Relaxed structures: P63/m Ti3Se4(10-10) on Pm-3m RuAl(110)

2 cells of Ti3Se4(10-10) on 6 of RuAl(110), with [0001] along [1-12]; the film is strained by +4.7% and +2.2% in the plane and −2.4% along its normal. The learned potential PET-MAD placed the film on the substrate, for up to three pairs of terminations. DFT then relaxed up to 6 Å on each side of the interface, with the rest of the substrate held and the rest of the film rigid, and the same atoms of each slab alone.

The interface (36 Al, 36 Ru, 32 Se and 24 Ti atoms), relaxed in r2SCAN+rVV10:
128
Lattice="5.9573 4.2124 0 -5.9573 8.4249 0 0 0 40.96" pbc="T T F"
Ru 0.003 2.103 6.793
Al -1.486 4.21 6.827
Al 1.492 4.21 6.827
Al 4.471 4.21 6.827
Ru -2.975 6.316 6.793
Ru 0.003 6.316 6.793
Ru 2.982 6.316 6.793
Al -4.465 8.422 6.827
Al -1.486 8.422 6.827
Al 1.493 8.422 6.827
Ru -2.975 10.528 6.793
Ru 0.003 10.528 6.793
Al 1.491 2.102 8.865
Ru 0.002 4.208 8.899
Ru 2.981 4.208 8.899
Al -1.487 6.315 8.865
Al 1.491 6.315 8.865
Al 4.47 6.315 8.865
Ru -2.977 8.421 8.899
Ru 0.002 8.421 8.899
Ru 2.98 8.421 8.899
Al -1.487 10.527 8.865
Al 1.491 10.527 8.865
Ru 0.002 12.633 8.899
Ru 0.001 2.105 10.968
Al -1.488 4.211 10.984
Al 1.491 4.211 10.984
Al 4.469 4.211 10.984
Ru -2.977 6.317 10.968
Ru 0.002 6.317 10.968
Ru 2.98 6.317 10.968
Al -4.467 8.423 10.984
Al -1.488 8.423 10.984
Al 1.491 8.423 10.984
Ru -2.977 10.53 10.968
Ru 0.002 10.53 10.968
Al -1.469 2.106 13.075
Al 1.482 2.084 13.074
Ru 0.025 4.203 13.107
Ru 2.946 4.217 13.076
Ru 5.956 4.211 13.1
Al -1.465 6.295 13.07
Al 1.473 6.334 13.074
Ru -2.95 8.412 13.082
Ru -0.015 8.422 13.105
Ru 2.98 8.421 13.089
Al -1.487 10.542 13.071
Al 1.472 10.527 13.064
Ru 2.971 2.102 15.143
Al 4.41 4.212 15.134
Ru -2.989 6.291 15.118
Ru 2.994 6.333 15.138
Ru 0.021 2.109 15.242
Al -1.429 4.207 15.22
Ru 0.005 6.303 15.217
Al -4.425 8.411 15.154
Al 1.442 8.408 15.219
Ru -0.011 10.515 15.211
Al 1.498 4.218 15.28
Al -1.491 8.405 15.253
Al -1.561 6.332 17.143
Al 1.558 2.135 17.218
Al -1.508 2.154 17.194
Ru 5.915 4.201 17.244
Al 1.576 6.308 17.16
Al -1.556 10.469 17.165
Al 1.51 10.492 17.17
Ru -2.967 4.22 17.26
Ru 3.074 4.197 17.393
Ru -3.044 8.424 17.367
Ru -0.012 8.39 17.445
Ru 0.019 4.248 17.505
Se 0.127 6.479 19.4
Ti -5.721 8.454 19.445
Se -0.199 9.954 19.535
Se -2.98 4.411 19.625
Se 0.52 2.679 19.7
Se -3.175 7.916 19.72
Ti -2.855 10.476 19.714
Se 3.503 4.678 19.772
Ti -0.885 4.668 21.006
Ti 2.073 6.747 21.09
Ti -4.064 5.951 21.247
Ti -1.02 8.031 21.182
Ti 0.942 2.107 22.185
Ti 3.864 4.157 22.206
Se -5.525 8.01 22.167
Se -2.49 10.073 22.247
Se -1.663 2.592 22.394
Se 1.288 4.702 22.404
Se -1.988 6.22 22.723
Se 0.962 8.328 22.764
Ti -0.642 4.29 24.047
Ti 2.337 6.397 24.047
Se 0.772 2.285 24.82
Se 3.751 4.391 24.82
Se -2.681 4.017 25.569
Se 0.297 6.123 25.569
Ti -1.264 2.013 26.345
Ti 1.715 4.119 26.345
Se 0.063 0.147 27.717
Se 3.042 2.253 27.717
Se -0.236 3.719 28.026
Se 2.742 5.825 28.026
Se -2.412 6.809 28.087
Se 0.567 8.916 28.087
Ti -2.847 4.275 28.174
Ti 0.132 6.381 28.174
Ti -3.865 8.874 29.257
Ti -0.887 10.98 29.257
Ti -1.018 1.672 29.475
Ti 1.961 3.778 29.475
Ti -2.034 6.283 30.531
Ti 0.945 8.389 30.531
Se -2.473 3.737 30.634
Se 0.506 5.843 30.634
Se -4.647 6.814 30.691
Se -1.668 8.921 30.691
Se 1.017 1.955 31.002
Se 3.996 4.061 31.002
Ti -3.629 8.53 32.427
Ti -0.651 10.636 32.427
Se -2.164 6.452 33.191
Se 0.814 8.558 33.191
Se -5.743 8.36 33.962
Se -2.764 10.466 33.962
Ti -4.396 6.449 34.238
Ti -1.417 8.555 34.238

The strained slab of P63/m Ti3Se4(10-10) alone (32 Se and 24 Ti atoms), relaxed in r2SCAN+rVV10:
56
Lattice="5.9573 4.2124 0 -5.9573 8.4249 0 0 0 28" pbc="T T F"
Se -2.873 4.252 6.629
Se 0.105 6.359 6.629
Se -3.217 7.898 6.663
Se -0.239 10.004 6.663
Se 0.657 2.419 6.932
Se 3.635 4.525 6.932
Ti -5.718 8.275 7.23
Ti -2.74 10.381 7.23
Ti -0.796 4.474 8.092
Ti 2.182 6.58 8.092
Ti -4.035 5.894 8.216
Ti -1.056 8.001 8.216
Ti 0.966 1.979 9.423
Ti 3.947 4.087 9.423
Se -1.631 2.495 9.568
Se 1.348 4.601 9.568
Se -5.392 7.813 9.617
Se -2.414 9.921 9.617
Se -1.955 6.113 9.736
Se 1.023 8.219 9.737
Ti -0.658 4.278 11.213
Ti 2.321 6.385 11.213
Se 0.757 2.273 11.986
Se 3.735 4.379 11.986
Se -2.697 4.005 12.735
Se 0.282 6.111 12.735
Ti -1.279 2.001 13.511
Ti 1.699 4.107 13.511
Se 0.047 0.135 14.883
Se 3.026 2.241 14.883
Se -0.252 3.707 15.192
Se 2.727 5.813 15.192
Ti -2.863 4.263 15.34
Ti 0.116 6.369 15.34
Se -2.427 6.797 15.253
Se 0.551 8.904 15.253
Ti -3.881 8.862 16.424
Ti -0.902 10.968 16.424
Ti -1.033 1.66 16.642
Ti 1.945 3.766 16.642
Ti -2.05 6.271 17.697
Ti 0.929 8.377 17.697
Se -2.488 3.725 17.8
Se 0.491 5.831 17.8
Se -4.662 6.802 17.858
Se -1.684 8.908 17.858
Se 1.001 1.943 18.169
Se 3.98 4.049 18.169
Ti -3.645 8.518 19.593
Ti -0.666 10.624 19.593
Se -2.18 6.44 20.357
Se 0.799 8.546 20.357
Se -5.758 8.348 21.129
Se -2.78 10.454 21.129
Ti -4.411 6.436 21.404
Ti -1.433 8.543 21.404

The interface (36 Al, 36 Ru, 32 Se and 24 Ti atoms), relaxed in r2SCAN+rVV10:
128
Lattice="5.9573 4.2124 0 -5.9573 8.4249 0 0 0 40.96" pbc="T T F"
Ru 0.003 2.103 6.723
Ru -2.975 6.316 6.723
Ru 0.003 6.316 6.723
Ru 2.982 6.316 6.723
Ru -2.975 10.528 6.723
Ru 0.003 10.528 6.723
Al -1.486 4.21 6.757
Al 1.492 4.21 6.757
Al 4.471 4.21 6.757
Al -4.465 8.422 6.757
Al -1.486 8.422 6.757
Al 1.493 8.422 6.757
Al 1.491 2.102 8.795
Ru 0.002 4.208 8.829
Ru 2.981 4.208 8.829
Al -1.487 6.315 8.795
Al 1.491 6.315 8.795
Al 4.47 6.315 8.795
Ru -2.977 8.421 8.829
Ru 0.002 8.421 8.829
Ru 2.98 8.421 8.829
Al -1.487 10.527 8.795
Al 1.491 10.527 8.795
Ru 0.002 12.633 8.829
Ru 0.001 2.105 10.899
Al -1.488 4.211 10.914
Al 1.491 4.211 10.914
Al 4.469 4.211 10.914
Ru -2.977 6.317 10.899
Ru 0.002 6.317 10.899
Ru 2.98 6.317 10.899
Al -4.467 8.423 10.914
Al -1.488 8.423 10.914
Al 1.491 8.423 10.914
Ru -2.977 10.53 10.899
Ru 0.002 10.53 10.899
Ru 0.005 0.006 13.032
Al -1.463 2.106 12.998
Al 1.49 2.116 13.016
Ru -2.968 4.204 13.022
Ru 0.012 4.21 13.029
Ru 2.974 4.222 13.029
Al -1.499 6.312 13.003
Al 1.485 6.326 12.998
Ru -2.997 8.43 13.012
Ru -0.023 8.43 13.009
Al -1.492 10.544 13.011
Al 1.477 10.521 12.999
Al 1.455 8.422 15.037
Ru -0.002 2.107 15.143
Ru 2.987 2.121 15.114
Al -1.454 4.219 15.133
Ru -3.012 6.319 15.095
Ru -0.004 6.305 15.086
Ru 3.013 6.313 15.079
Al -1.534 8.43 15.081
Ru 0.002 10.551 15.129
Al 1.494 4.191 15.177
Al 4.464 4.204 15.155
Al -4.46 8.445 15.153
Al 1.529 6.221 16.998
Al -1.484 6.382 17.073
Al 1.496 2.111 17.196
Ru 5.953 4.208 17.239
Al 4.436 6.315 17.179
Al -4.46 6.368 17.233
Ru -0.014 8.431 17.208
Ru 2.877 8.442 17.186
Ru -2.957 8.452 17.226
Al -1.51 10.561 17.238
Ru -0.09 4.249 17.389
Ru 2.981 4.196 17.355
Ti 0.826 7.538 19.143
Ti -2.074 4.769 19.178
Se 2.359 5.23 19.634
Se -0.421 2.933 19.755
Se -1.134 6.796 20.559
Se 1.911 9.098 20.708
Ti 0.451 4.86 21.253
Ti 3.314 6.913 21.297
Se 1.696 3.015 22.703
Se 4.661 5.105 22.697
Se -1.552 4.418 22.993
Se 1.409 6.537 23
Se -3.733 7.514 23.107
Se -0.761 9.596 23.096
Ti -1.188 7.037 23.181
Ti 1.794 9.163 23.225
Ti 0.762 1.155 24.249
Ti 3.747 3.252 24.259
Ti 0.604 4.53 24.47
Ti 3.575 6.633 24.462
Se -0.838 6.56 25.642
Ti -3.38 6.994 25.554
Se 2.141 8.666 25.642
Ti -0.401 9.1 25.554
Se -3.012 9.656 25.698
Se -0.034 11.763 25.698
Se -0.336 2.697 26.013
Se 2.642 4.803 26.013
Ti 0.993 0.829 27.38
Ti 3.972 2.935 27.38
Se -3.55 7.248 28.153
Se -0.571 9.354 28.153
Se 1.932 2.661 28.902
Se 4.911 4.767 28.902
Ti -2.607 9.082 29.678
Ti 0.371 11.189 29.678
Se -0.849 3.432 31.212
Se 2.13 5.538 31.212
Se -1.313 7.249 31.156
Se 1.666 9.355 31.156
Se -4.61 8.755 31.338
Se -1.632 10.861 31.338
Ti 1.713 2.971 31.448
Ti 4.692 5.077 31.448
Ti -2.241 5.402 32.705
Ti 0.738 7.508 32.705
Ti -2.447 8.85 32.804
Ti 0.532 10.957 32.804
Ti -0.508 2.954 33.581
Ti 2.471 5.06 33.581
Se 2.024 2.53 33.956
Se 5.003 4.637 33.956
Se -0.047 5.46 34.198
Se 2.932 7.566 34.198
Se -3.385 7.017 34.3
Se -0.406 9.123 34.3

The strained slab of P63/m Ti3Se4(10-10) alone (32 Se and 24 Ti atoms), relaxed in r2SCAN+rVV10:
56
Lattice="5.9573 4.2124 0 -5.9573 8.4249 0 0 0 28" pbc="T T F"
Ti -1.954 4.687 6.59
Ti 1.303 6.994 6.592
Se -0.452 2.883 6.868
Se 2.494 4.972 6.872
Se -1.032 6.838 7.571
Se 1.855 9.078 7.761
Ti 0.41 4.782 8.441
Ti 3.347 6.961 8.4
Se 1.688 2.988 9.867
Se 4.661 5.103 9.886
Se -1.561 4.436 10.138
Se 1.403 6.531 10.136
Se -3.73 7.509 10.242
Se -0.769 9.602 10.242
Ti -1.174 7.032 10.294
Ti 1.787 9.164 10.328
Ti 0.765 1.143 11.403
Ti 3.738 3.246 11.403
Ti 0.594 4.53 11.623
Ti 3.562 6.652 11.609
Ti -3.385 6.991 12.694
Ti -0.406 9.097 12.694
Se -0.843 6.556 12.782
Se 2.136 8.663 12.782
Se -3.018 9.653 12.838
Se -0.039 11.759 12.838
Se -0.342 2.693 13.152
Se 2.637 4.799 13.152
Ti 0.988 0.825 14.519
Ti 3.966 2.931 14.519
Se -3.555 7.245 15.292
Se -0.577 9.351 15.292
Se 1.927 2.658 16.041
Se 4.905 4.764 16.041
Ti -2.613 9.079 16.817
Ti 0.366 11.185 16.817
Se -1.318 7.245 18.295
Se 1.66 9.351 18.295
Se -0.854 3.428 18.351
Se 2.124 5.535 18.351
Se -4.616 8.751 18.477
Se -1.637 10.857 18.477
Ti 1.708 2.967 18.588
Ti 4.687 5.074 18.588
Ti -2.246 5.398 19.845
Ti 0.732 7.504 19.845
Ti -2.452 8.847 19.943
Ti 0.526 10.953 19.943
Ti -0.513 2.95 20.721
Ti 2.466 5.056 20.721
Se 2.019 2.527 21.095
Se 4.997 4.633 21.095
Se -0.052 5.457 21.338
Se 2.926 7.563 21.338
Se -3.39 7.013 21.439
Se -0.412 9.119 21.439

The interface (36 Al, 36 Ru, 32 Se and 24 Ti atoms), relaxed in r2SCAN+rVV10:
128
Lattice="5.9573 4.2124 0 -5.9573 8.4249 0 0 0 43.2" pbc="T T F"
Ru 0.003 2.103 7.065
Al -1.486 4.21 7.099
Al 1.492 4.21 7.099
Al 4.471 4.21 7.099
Ru -2.975 6.316 7.065
Ru 0.003 6.316 7.065
Ru 2.982 6.316 7.065
Al -4.465 8.422 7.099
Al -1.486 8.422 7.099
Al 1.493 8.422 7.099
Ru -2.975 10.528 7.065
Ru 0.003 10.528 7.065
Al 1.491 2.102 9.137
Al -1.487 6.315 9.137
Al 1.491 6.315 9.137
Al 4.47 6.315 9.137
Al -1.487 10.527 9.137
Al 1.491 10.527 9.137
Ru 0.002 4.208 9.171
Ru 2.981 4.208 9.171
Ru -2.977 8.421 9.171
Ru 0.002 8.421 9.171
Ru 2.98 8.421 9.171
Ru 0.002 12.633 9.171
Ru 0.001 2.105 11.24
Ru -2.977 6.317 11.24
Ru 0.002 6.317 11.24
Ru 2.98 6.317 11.24
Ru -2.977 10.53 11.24
Ru 0.002 10.53 11.24
Al -1.488 4.211 11.256
Al 1.491 4.211 11.256
Al 4.469 4.211 11.256
Al -4.467 8.423 11.256
Al -1.488 8.423 11.256
Al 1.491 8.423 11.256
Al -1.478 2.107 13.343
Al -1.496 6.319 13.335
Al 1.503 6.314 13.326
Al 1.481 10.527 13.346
Al 1.499 2.105 13.359
Ru -2.976 4.21 13.361
Ru -0.003 4.211 13.36
Ru 2.995 4.205 13.364
Ru -2.98 8.426 13.386
Ru -0.006 8.422 13.373
Al -1.497 10.521 13.355
Ru 0.001 12.634 13.362
Ru 0.007 2.094 15.449
Al 1.491 4.181 15.448
Ru -2.98 6.321 15.435
Ru 0.011 6.319 15.411
Ru 2.985 6.307 15.428
Al -1.494 4.196 15.474
Al 4.487 4.208 15.489
Al -4.479 8.43 15.492
Al -1.498 8.443 15.505
Al 1.504 8.428 15.46
Ru -2.972 10.527 15.495
Ru -0.019 10.527 15.454
Al -1.482 6.389 17.342
Al 1.498 6.155 17.38
Al -4.464 6.396 17.436
Al 4.436 6.254 17.499
Ru 0.003 0.008 17.622
Al 1.466 2.08 17.593
Ru -0.024 4.134 17.575
Ru 2.987 4.131 17.56
Al -1.448 10.52 17.612
Ru 2.947 8.429 17.669
Ru 0.047 8.472 17.661
Ru -2.945 8.423 17.793
Se -1.394 5.118 19.394
Se 1.402 7.456 19.432
Ti -1.426 7.969 19.634
Ti -3.928 5.596 19.986
Se -0.271 9.762 21.573
Se -3.271 7.618 21.663
Se -0.002 6.191 21.844
Se 0.55 2.254 21.913
Se 3.514 4.358 21.9
Se 3.034 8.252 21.875
Ti -2.865 10.225 22.088
Ti 0.102 12.348 22.118
Ti -0.814 4.276 23.269
Ti 2.079 6.338 23.258
Ti -1.131 7.778 23.377
Ti 1.866 9.884 23.375
Ti 0.907 1.72 24.387
Ti 3.912 3.849 24.381
Se -2.49 9.717 24.521
Se 0.488 11.81 24.543
Se 1.325 4.329 24.645
Se 4.275 6.467 24.619
Se -2.025 5.893 24.893
Se 0.954 7.999 24.893
Ti -0.696 4.025 26.26
Ti 2.283 6.131 26.26
Se 0.719 2.019 27.033
Se 3.698 4.126 27.033
Se 0.244 5.857 27.782
Se 3.222 7.963 27.782
Ti 1.661 3.854 28.558
Ti 4.64 5.96 28.558
Se -2.969 10.412 29.93
Se 0.009 12.518 29.93
Se -0.29 3.454 30.239
Se 2.689 5.56 30.239
Se -2.465 6.544 30.3
Se 0.513 8.65 30.3
Ti 0.085 6.09 30.426
Ti 3.063 8.197 30.426
Ti -3.905 8.576 31.474
Ti -0.926 10.682 31.474
Ti 1.897 3.525 31.661
Ti 4.875 5.631 31.661
Ti -2.045 5.956 32.62
Ti 0.933 8.062 32.62
Se 0.466 5.558 32.93
Se 3.445 7.664 32.93
Se -1.658 8.562 33.029
Se 1.321 10.668 33.029
Se 0.934 1.726 33.206
Se 3.912 3.832 33.206
Ti -3.829 8.47 34.59
Ti -0.851 10.576 34.59
Se -2.466 9.705 36.187
Se 0.512 11.811 36.187

The strained slab of P63/m Ti3Se4(10-10) alone (32 Se and 24 Ti atoms), relaxed in r2SCAN+rVV10:
56
Lattice="5.9573 4.2124 0 -5.9573 8.4249 0 0 0 30.72" pbc="T T F"
Se -2.504 6.556 6.651
Se 0.479 8.655 6.653
Ti -1.177 7.838 8.22
Ti 1.801 9.944 8.22
Se 0.019 6.146 9.57
Se 2.998 8.252 9.57
Se -3.344 7.743 9.782
Se -0.365 9.848 9.782
Se 0.503 2.303 9.874
Se 3.481 4.41 9.873
Ti -2.928 10.317 10.181
Ti 0.048 12.422 10.181
Ti -0.909 4.301 11.11
Ti 2.069 6.407 11.11
Ti -1.106 7.735 11.278
Ti 1.873 9.841 11.279
Ti 0.884 1.766 12.347
Ti 3.863 3.871 12.347
Se 1.254 4.402 12.52
Se 4.233 6.509 12.52
Se -2.515 9.732 12.563
Se 0.463 11.838 12.563
Se -2.041 5.896 12.808
Se 0.937 8.002 12.808
Ti -0.712 4.028 14.175
Ti 2.267 6.134 14.175
Se 0.702 2.022 14.948
Se 3.681 4.128 14.948
Se 0.227 5.86 15.697
Se 3.206 7.966 15.697
Ti 1.645 3.856 16.473
Ti 4.623 5.963 16.473
Se -2.986 10.415 17.845
Se -0.007 12.521 17.845
Se -0.306 3.456 18.154
Se 2.672 5.562 18.154
Se -2.482 6.547 18.215
Se 0.497 8.653 18.215
Ti 0.068 6.093 18.34
Ti 3.047 8.199 18.34
Ti -3.921 8.578 19.389
Ti -0.942 10.684 19.389
Ti 1.88 3.527 19.575
Ti 4.859 5.633 19.575
Ti -2.062 5.958 20.534
Ti 0.917 8.065 20.534
Se 0.449 5.56 20.845
Se 3.428 7.667 20.845
Se -1.674 8.564 20.943
Se 1.304 10.67 20.943
Se 0.917 1.729 21.12
Se 3.896 3.835 21.12
Ti -3.846 8.472 22.505
Ti -0.867 10.578 22.505
Se -2.483 9.707 24.102
Se 0.496 11.813 24.102
